Relaxed structures: Al0.75Ga0.25As0.625Sb0.375/GaAs0.625Sb0.375 on InP(001)

Each layer is strained to the substrate's lattice, and an alloy is one quasirandom cell.

A superlattice of the two layers (Al19As34Ga29Sb14), relaxed in r2SCAN:
96
Lattice="8.3226 0 0 0 8.3226 0 0 0 34.7066" pbc="T T T"
Al -0.001 0.031 0.735
Al -0.001 4.132 0.716
Al 4.158 0.092 0.83
Al 4.158 4.069 0.811
As 2.048 4.13 2.135
As 6.269 4.133 2.128
As 2.048 0.031 2.176
As 6.27 0.031 2.169
Al 1.991 6.219 3.493
Al 6.33 6.22 3.49
Al 2.053 2.105 3.582
Ga 6.265 2.107 3.586
As 0.002 2.117 4.987
As 4.157 2.122 4.959
Sb 4.163 6.218 5.007
As 8.319 6.191 4.955
Al 8.321 8.315 6.259
Ga 4.162 0.129 6.4
Al 8.317 4.149 6.444
Ga 4.164 4.051 6.536
Sb 2.039 0.03 7.912
Sb 6.28 0.027 7.915
As 2.043 4.114 7.899
As 6.275 4.109 7.907
Al 2.081 6.121 9.341
Al 6.239 6.117 9.347
Al 1.964 2.186 9.455
Ga 6.346 2.166 9.462
As 0.003 2.126 10.959
Sb 4.162 2.119 10.954
Sb 4.16 6.203 10.962
Sb 8.322 6.213 10.957
Al 0.002 0.122 12.424
Al 4.165 0.007 12.535
Al 0 4.054 12.492
Al 4.164 4.156 12.609
As 2.046 0.037 13.877
As 6.281 0.034 13.873
As 2.044 4.128 13.922
As 6.282 4.133 13.919
Al 1.955 6.25 15.232
Al 6.373 6.251 15.234
Al 2.085 2.076 15.332
Ga 6.241 2.077 15.337
As 0.004 2.08 16.701
As 4.161 2.082 16.736
As 0.003 6.246 16.736
Sb 4.164 6.242 16.69
Ga 0 0.035 18.104
Ga 0 4.13 18.116
Ga 4.165 0.076 18.185
Ga 4.165 4.085 18.203
As 2.055 0.031 19.518
As 6.272 0.029 19.519
As 2.054 4.132 19.554
As 6.273 4.133 19.556
Ga 2.003 6.263 20.877
Ga 6.323 6.263 20.878
Ga 2.055 2.059 20.964
Ga 6.271 2.059 20.964
As 4.163 2.038 22.337
As 0.002 6.28 22.332
As 0.002 2.052 22.369
Sb 4.163 6.266 22.383
Ga 0.001 4.171 23.659
Ga 0.001 0.006 23.821
Ga 4.162 4.032 23.764
Ga 4.162 0.11 23.911
As 2.052 0.045 25.279
As 6.273 0.045 25.278
Sb 2.048 4.136 25.282
Sb 6.276 4.136 25.282
Ga 2.081 6.353 26.709
Ga 6.242 6.353 26.709
Ga 1.971 1.989 26.819
Ga 6.352 1.989 26.819
As 0 2.036 28.307
Sb 4.162 2.042 28.305
Sb 0 6.275 28.294
Sb 4.162 6.284 28.302
Ga 0 0.097 29.825
Ga 0 4.053 29.755
Ga 4.161 0.003 29.932
Ga 4.161 4.16 29.854
As 2.046 0.029 31.248
As 6.277 0.029 31.248
As 2.047 4.131 31.204
As 6.275 4.131 31.204
Ga 1.966 6.237 32.569
Ga 6.356 6.237 32.568
Ga 2.08 2.085 32.657
Ga 6.241 2.085 32.658
As 0 2.081 34.039
Sb 4.162 6.242 34.024
As 4.16 2.078 34.063
As 8.321 6.242 34.07
